Relaxed structures: P-31m Ta2N(0001) on P-3m1 Rb2PtC2(11-20)

2 cells of Ta2N(0001) on 1 of Rb2PtC2(11-20), with [11-20] along [0001]; the film is strained by +1.4% and −1.7% in the plane and +0.3% along its normal. The learned potential PET-MAD placed the film on the substrate, for up to three pairs of terminations. DFT then relaxed up to 6 Å on each side of the interface, with the rest of the substrate held and the rest of the film rigid, and the same atoms of each slab alone.

The interface (18 C, 18 N, 9 Pt, 18 Rb and 36 Ta atoms), relaxed in r2SCAN+rVV10:
99
Lattice="5.1905 0 0 0 9.2696 0 0 0 51.2" pbc="T T F"
Rb 1.69 2.854 6.864
Rb 3.572 6.457 6.867
Pt 0.026 0.022 7.159
C 3.253 0.053 7.163
C 1.99 9.259 7.161
Pt 0.022 4.643 9.394
C 1.987 4.631 9.427
C 3.25 4.661 9.425
Rb 3.745 1.613 9.684
Rb 1.456 7.68 9.677
Pt 0 0 12.229
C 1.96 0 12.229
C 3.23 0 12.229
Rb 1.467 3.09 12.229
Rb 3.723 6.18 12.229
Rb 3.723 1.545 14.905
Pt 0 4.635 14.905
C 1.96 4.635 14.905
C 3.23 4.635 14.905
Rb 1.467 7.725 14.905
Pt 0 0 17.58
C 1.96 0 17.58
C 3.23 0 17.58
Rb 1.467 3.09 17.58
Rb 3.723 6.18 17.58
Rb 3.723 1.545 20.256
Pt 0 4.635 20.256
C 1.96 4.635 20.256
C 3.23 4.635 20.256
Rb 1.467 7.725 20.256
Pt 0 0 22.932
C 1.96 0 22.932
C 3.23 0 22.932
Rb 1.467 3.09 22.932
Rb 3.723 6.18 22.932
C 1.922 4.621 25.479
C 3.188 4.581 25.476
Pt 5.149 4.601 25.482
Rb 1.31 7.711 25.626
Rb 3.777 1.467 25.754
Rb 1.487 3.021 28.041
Rb 3.528 6.292 27.986
C 2.101 9.161 28.819
Pt 0.131 9.197 29.04
C 3.305 0.07 29.424
Ta 4.193 1.655 30.953
Ta 1.806 0.181 31.074
Ta 4.16 4.681 31.198
Ta 1.404 6.215 31.173
Ta 4.112 7.831 31.154
Ta 1.666 3.289 31.296
N 0.665 1.607 32.289
N 3.219 6.269 32.351
Ta 4.944 0.069 33.447
Ta 4.943 3.143 33.514
Ta 2.344 1.616 33.586
Ta 2.362 4.738 33.577
Ta 4.939 6.239 33.561
Ta 2.341 7.788 33.553
N 3.234 0.054 34.774
N 3.223 3.172 34.793
N 0.607 4.681 34.787
N 0.607 7.822 34.782
Ta 1.481 0.059 36.042
Ta 4.082 1.602 36.016
Ta 1.486 3.16 36.048
Ta 1.485 6.247 36.016
Ta 4.081 7.795 36.033
Ta 4.081 4.694 36.054
N 0.592 1.615 37.246
N 3.187 6.25 37.246
Ta 4.918 0.069 38.457
Ta 2.325 1.615 38.471
Ta 4.919 3.162 38.455
Ta 2.322 4.703 38.457
Ta 4.921 6.25 38.471
Ta 2.324 7.797 38.455
N 3.184 0.061 39.718
N 3.185 3.172 39.717
N 0.589 4.696 39.718
N 0.59 7.807 39.717
Ta 4.044 1.614 40.948
Ta 1.449 6.249 40.948
Ta 1.452 0.069 40.967
Ta 1.452 3.16 40.964
Ta 4.047 4.704 40.967
Ta 4.048 7.795 40.964
N 0.587 1.618 42.147
N 3.183 6.253 42.147
Ta 4.881 0.039 43.372
Ta 2.337 1.615 43.408
Ta 4.879 3.198 43.371
Ta 2.286 4.674 43.372
Ta 4.932 6.249 43.408
Ta 2.284 7.832 43.371
N 3.149 0.067 44.335
N 3.147 3.163 44.332
N 0.554 4.701 44.335
N 0.551 7.798 44.332

The slab of P-3m1 Rb2PtC2(11-20) alone (18 C, 9 Pt and 18 Rb atoms), relaxed in r2SCAN+rVV10:
45
Lattice="5.1905 0 0 0 9.2696 0 0 0 34.56" pbc="T T F"
Rb 1.69 2.854 6.564
Rb 3.572 6.457 6.568
Pt 0.026 0.022 6.859
C 3.253 0.053 6.864
C 1.99 9.259 6.861
Pt 0.022 4.643 9.095
C 1.987 4.631 9.127
C 3.25 4.661 9.125
Rb 3.745 1.613 9.385
Rb 1.456 7.68 9.377
Pt 0 0 11.929
C 1.96 0 11.929
C 3.23 0 11.929
Rb 1.467 3.09 11.929
Rb 3.723 6.18 11.929
Rb 3.723 1.545 14.605
Pt 0 4.635 14.605
C 1.96 4.635 14.605
C 3.23 4.635 14.605
Rb 1.467 7.725 14.605
Pt 0 0 17.281
C 1.96 0 17.281
C 3.23 0 17.281
Rb 1.467 3.09 17.281
Rb 3.723 6.18 17.281
Rb 3.723 1.545 19.957
Pt 0 4.635 19.957
C 1.96 4.635 19.957
C 3.23 4.635 19.957
Rb 1.467 7.725 19.957
Pt 0 0 22.632
C 1.96 0 22.632
C 3.23 0 22.632
Rb 1.467 3.09 22.632
Rb 3.723 6.18 22.632
Rb 3.719 1.549 25.232
Rb 1.441 7.703 25.229
C 1.954 4.619 25.44
C 3.224 4.631 25.438
Pt 5.184 4.623 25.453
C 3.196 0.019 27.796
C 1.929 9.216 27.797
Pt 5.158 9.252 27.785
Rb 1.596 2.812 27.999
Rb 3.545 6.421 27.999

The strained slab of P-31m Ta2N(0001) alone (18 N and 36 Ta atoms), relaxed in r2SCAN+rVV10:
54
Lattice="5.1905 0 0 0 9.2696 0 0 0 26.88" pbc="T T F"
Ta 4.052 1.607 6.88
Ta 1.583 3.224 6.91
Ta 4.178 4.621 6.914
Ta 1.459 6.241 6.878
Ta 4.181 7.858 6.91
Ta 1.581 9.256 6.914
N 0.641 1.607 8.028
N 3.237 6.242 8.028
Ta 4.953 0.076 9.267
Ta 2.336 1.607 9.285
Ta 4.953 3.139 9.267
Ta 2.358 4.71 9.267
Ta 4.931 6.242 9.285
Ta 2.358 7.774 9.266
N 3.218 0.047 10.511
N 3.218 3.167 10.511
N 0.623 4.682 10.511
N 0.623 7.802 10.511
Ta 4.089 1.607 11.744
Ta 1.494 6.242 11.744
Ta 1.492 0.06 11.772
Ta 1.492 3.154 11.772
Ta 4.087 4.695 11.772
Ta 4.087 7.789 11.772
N 0.6 1.607 12.976
N 3.195 6.242 12.976
Ta 4.926 0.06 14.187
Ta 2.334 1.607 14.201
Ta 4.927 3.154 14.185
Ta 2.33 4.695 14.187
Ta 4.929 6.241 14.201
Ta 2.332 7.789 14.185
N 3.192 0.053 15.449
N 3.193 3.164 15.448
N 0.597 4.688 15.449
N 0.598 7.799 15.448
Ta 1.46 0.06 16.697
Ta 4.052 1.606 16.678
Ta 1.461 3.152 16.694
Ta 4.055 4.695 16.697
Ta 1.457 6.241 16.678
Ta 4.056 7.787 16.694
N 0.596 1.609 17.877
N 3.191 6.244 17.877
Ta 4.889 0.031 19.102
Ta 2.345 1.606 19.138
Ta 4.888 3.189 19.102
Ta 2.294 4.666 19.102
Ta 4.94 6.241 19.138
Ta 2.292 7.824 19.102
N 3.158 0.058 20.065
N 3.155 3.155 20.063
N 0.562 4.693 20.065
N 0.56 7.789 20.063

The interface (18 C, 18 N, 9 Pt, 18 Rb and 36 Ta atoms), relaxed in r2SCAN+rVV10:
99
Lattice="5.1905 0 0 0 9.2696 0 0 0 51.2" pbc="T T F"
Rb 1.69 2.854 6.84
Rb 3.572 6.457 6.844
Pt 0.026 0.022 7.135
C 3.253 0.053 7.139
C 1.99 9.259 7.137
Pt 0.022 4.643 9.37
C 1.987 4.631 9.403
C 3.25 4.661 9.401
Rb 3.745 1.613 9.66
Rb 1.456 7.68 9.653
Pt 0 0 12.205
C 1.96 0 12.205
C 3.23 0 12.205
Rb 1.467 3.09 12.205
Rb 3.723 6.18 12.205
Rb 3.723 1.545 14.881
Pt 0 4.635 14.881
C 1.96 4.635 14.881
C 3.23 4.635 14.881
Rb 1.467 7.725 14.881
Pt 0 0 17.556
C 1.96 0 17.556
C 3.23 0 17.556
Rb 1.467 3.09 17.556
Rb 3.723 6.18 17.556
Rb 3.723 1.545 20.232
Pt 0 4.635 20.232
C 1.96 4.635 20.232
C 3.23 4.635 20.232
Rb 1.467 7.725 20.232
Pt 0 0 22.908
C 1.96 0 22.908
C 3.23 0 22.908
Rb 1.467 3.09 22.908
Rb 3.723 6.18 22.908
Pt 0.024 4.624 25.472
C 1.986 4.639 25.474
C 3.251 4.605 25.465
Rb 1.397 7.762 25.645
Rb 3.766 1.52 25.652
Rb 3.668 6.197 28.002
Rb 1.469 3.036 28.079
C 1.756 0.035 28.433
C 3.04 0.045 28.439
Pt 4.998 9.232 28.812
N 4.292 2.772 30.2
N 1.7 7.118 30.16
Ta 2.645 8.807 30.661
Ta 0.098 1.308 31.137
Ta 5.133 4.256 31.239
Ta 0.016 7.392 31.192
Ta 2.62 2.821 31.322
Ta 2.654 5.884 31.329
N 4.252 8.979 32.267
N 1.674 4.338 32.488
Ta 3.366 1.206 33.474
Ta 3.377 7.463 33.541
Ta 0.813 8.967 33.544
Ta 0.768 2.779 33.613
Ta 0.776 5.892 33.593
Ta 3.389 4.325 33.667
N 1.661 1.238 34.827
N 4.235 2.731 34.831
N 4.241 5.927 34.842
N 1.651 7.428 34.825
Ta 5.102 1.246 36.089
Ta 2.51 2.793 36.087
Ta 5.101 4.337 36.072
Ta 2.507 5.881 36.089
Ta 5.105 7.428 36.087
Ta 2.506 8.972 36.072
N 1.643 4.337 37.299
N 4.238 8.972 37.299
Ta 3.374 1.249 38.51
Ta 0.779 2.79 38.508
Ta 3.377 4.338 38.524
Ta 0.778 5.884 38.51
Ta 3.375 7.425 38.508
Ta 0.781 8.972 38.524
N 1.64 1.261 39.765
N 4.234 2.78 39.768
N 4.235 5.895 39.765
N 1.639 7.415 39.768
Ta 5.102 1.246 41.018
Ta 2.505 2.791 41.031
Ta 5.09 4.342 40.997
Ta 2.506 5.881 41.018
Ta 5.101 7.426 41.031
Ta 2.494 8.976 40.997
N 1.629 4.333 42.193
N 4.225 8.968 42.193
Ta 3.314 1.264 43.379
Ta 0.722 2.756 43.401
Ta 3.38 4.379 43.445
Ta 0.719 5.899 43.379
Ta 3.317 7.391 43.401
Ta 0.785 9.014 43.445
N 1.603 1.278 44.374
N 4.199 5.913 44.374

The strained slab of P-31m Ta2N(0001) alone (18 N and 36 Ta atoms), relaxed in r2SCAN+rVV10:
54
Lattice="5.1905 0 0 0 9.2696 0 0 0 28" pbc="T T F"
N 4.253 2.754 6.908
N 1.658 7.389 6.908
Ta 5.12 1.261 7.89
Ta 2.549 2.742 7.922
Ta 5.065 4.27 7.875
Ta 2.524 5.896 7.89
Ta 5.145 7.377 7.922
Ta 2.47 8.905 7.875
N 1.641 4.319 9.116
N 4.236 8.954 9.116
Ta 3.366 1.224 10.272
Ta 0.764 2.774 10.281
Ta 3.368 4.309 10.293
Ta 0.771 5.859 10.272
Ta 3.359 7.409 10.281
Ta 0.772 8.944 10.293
N 1.633 1.235 11.539
N 4.227 2.758 11.53
N 4.229 5.87 11.539
N 1.631 7.393 11.53
Ta 5.09 1.225 12.792
Ta 2.498 2.772 12.79
Ta 5.09 4.316 12.775
Ta 2.495 5.86 12.792
Ta 5.093 7.407 12.79
Ta 2.494 8.951 12.775
N 1.631 4.316 14.003
N 4.226 8.951 14.003
Ta 3.362 1.229 15.213
Ta 0.767 2.769 15.211
Ta 3.365 4.317 15.228
Ta 0.766 5.863 15.213
Ta 3.363 7.404 15.211
Ta 0.769 8.952 15.228
N 1.628 1.24 16.468
N 4.222 2.76 16.472
N 4.223 5.875 16.468
N 1.627 7.395 16.472
Ta 5.09 1.226 17.722
Ta 2.493 2.771 17.735
Ta 5.077 4.321 17.7
Ta 2.494 5.86 17.722
Ta 5.089 7.405 17.735
Ta 2.482 8.956 17.7
N 1.617 4.313 18.897
N 4.213 8.948 18.897
Ta 3.302 1.243 20.083
Ta 0.71 2.736 20.104
Ta 3.368 4.359 20.148
Ta 0.707 5.878 20.083
Ta 3.305 7.371 20.104
Ta 0.773 8.993 20.148
N 1.591 1.258 21.077
N 4.187 5.893 21.077

The interface (18 C, 18 N, 9 Pt, 18 Rb and 36 Ta atoms), relaxed in r2SCAN+rVV10:
99
Lattice="5.1905 0 0 0 9.2696 0 0 0 50.4" pbc="T T F"
Rb 1.69 2.854 6.664
Rb 3.572 6.457 6.667
Pt 0.026 0.022 6.959
C 3.253 0.053 6.963
C 1.99 9.259 6.961
Pt 0.022 4.643 9.194
C 1.987 4.631 9.226
C 3.25 4.661 9.225
Rb 3.745 1.613 9.484
Rb 1.456 7.68 9.476
Pt 0 0 12.028
C 1.96 0 12.028
C 3.23 0 12.028
Rb 1.467 3.09 12.028
Rb 3.723 6.18 12.028
Rb 3.723 1.545 14.704
Pt 0 4.635 14.704
C 1.96 4.635 14.704
C 3.23 4.635 14.704
Rb 1.467 7.725 14.704
Pt 0 0 17.38
C 1.96 0 17.38
C 3.23 0 17.38
Rb 1.467 3.09 17.38
Rb 3.723 6.18 17.38
Rb 3.723 1.545 20.056
Pt 0 4.635 20.056
C 1.96 4.635 20.056
C 3.23 4.635 20.056
Rb 1.467 7.725 20.056
Pt 0 0 22.732
C 1.96 0 22.732
C 3.23 0 22.732
Rb 1.467 3.09 22.732
Rb 3.723 6.18 22.732
Rb 3.737 1.507 25.432
C 1.888 4.635 25.356
C 3.155 4.625 25.361
Pt 5.116 4.633 25.356
Rb 1.459 7.698 25.404
Rb 1.328 2.933 27.875
Rb 3.636 6.252 28.041
C 2.191 9.201 28.141
C 3.457 9.243 28.102
Pt 0.234 9.202 28.165
N 4.522 1.701 30.474
N 1.922 3.122 30.538
N 1.909 6.232 30.502
N 4.507 7.664 30.482
Ta 0.136 0.043 31.17
Ta 2.784 7.735 31.446
Ta 2.801 1.621 31.455
Ta 0.17 3.128 31.521
Ta 2.684 4.684 31.47
Ta 0.17 6.227 31.508
N 1.812 0.044 32.628
N 4.424 4.679 32.752
Ta 0.94 1.573 33.839
Ta 0.94 7.783 33.837
Ta 3.561 0.043 33.869
Ta 3.536 3.12 33.887
Ta 0.969 4.68 33.923
Ta 3.537 6.238 33.885
N 4.408 1.589 35.133
N 1.808 3.103 35.14
N 1.81 6.256 35.138
N 4.408 7.767 35.132
Ta 0.073 0.044 36.382
Ta 2.672 1.588 36.397
Ta 0.074 3.135 36.399
Ta 2.668 4.679 36.382
Ta 0.076 6.223 36.397
Ta 2.669 7.77 36.399
N 1.805 0.044 37.609
N 4.4 4.679 37.609
Ta 3.539 0.043 38.834
Ta 0.941 1.591 38.818
Ta 3.535 3.132 38.82
Ta 0.943 4.678 38.834
Ta 3.537 6.226 38.818
Ta 0.94 7.767 38.82
N 4.399 1.613 40.074
N 1.802 3.113 40.074
N 1.804 6.248 40.074
N 4.398 7.748 40.074
Ta 0.082 0.044 41.268
Ta 2.682 1.578 41.343
Ta 0.089 3.143 41.349
Ta 2.677 4.679 41.268
Ta 0.086 6.213 41.343
Ta 2.684 7.778 41.349
N 1.763 0.045 42.522
N 4.358 4.68 42.522
Ta 0.787 1.62 43.641
Ta 3.366 3.105 43.635
Ta 3.382 6.255 43.641
Ta 0.771 7.74 43.635
Ta 3.468 0.047 43.77
Ta 0.872 4.682 43.77

The strained slab of P-31m Ta2N(0001) alone (18 N and 36 Ta atoms), relaxed in r2SCAN+rVV10:
54
Lattice="5.1905 0 0 0 9.2696 0 0 0 26.88" pbc="T T F"
N 4.461 1.593 6.811
N 1.866 3.127 6.811
N 1.866 6.228 6.811
N 4.461 7.762 6.811
Ta 0.074 0.043 7.712
Ta 2.73 1.624 7.744
Ta 0.134 3.096 7.744
Ta 2.67 4.678 7.712
Ta 0.134 6.259 7.745
Ta 2.729 7.731 7.744
N 1.824 0.042 8.995
N 4.419 4.677 8.995
Ta 3.563 0.042 10.179
Ta 0.947 1.594 10.163
Ta 3.542 3.125 10.163
Ta 0.967 4.677 10.179
Ta 3.542 6.229 10.163
Ta 0.947 7.76 10.163
N 4.412 1.597 11.431
N 1.816 3.122 11.432
N 1.816 6.232 11.431
N 4.411 7.757 11.432
Ta 0.08 0.042 12.678
Ta 2.679 1.586 12.693
Ta 0.081 3.133 12.694
Ta 2.675 4.677 12.678
Ta 0.084 6.221 12.693
Ta 2.676 7.768 12.694
N 1.812 0.042 13.905
N 4.407 4.677 13.905
Ta 3.546 0.042 15.13
Ta 0.949 1.589 15.114
Ta 3.543 3.13 15.116
Ta 0.95 4.676 15.13
Ta 3.544 6.224 15.114
Ta 0.947 7.765 15.116
N 4.407 1.611 16.37
N 1.81 3.111 16.37
N 1.811 6.246 16.37
N 4.405 7.746 16.37
Ta 0.089 0.042 17.564
Ta 2.689 1.576 17.639
Ta 0.096 3.141 17.645
Ta 2.684 4.677 17.564
Ta 0.094 6.211 17.639
Ta 2.691 7.776 17.645
N 1.77 0.043 18.817
N 4.365 4.678 18.817
Ta 0.794 1.618 19.937
Ta 3.373 3.103 19.931
Ta 3.389 6.253 19.937
Ta 0.778 7.738 19.931
Ta 3.475 0.045 20.066
Ta 0.88 4.68 20.066
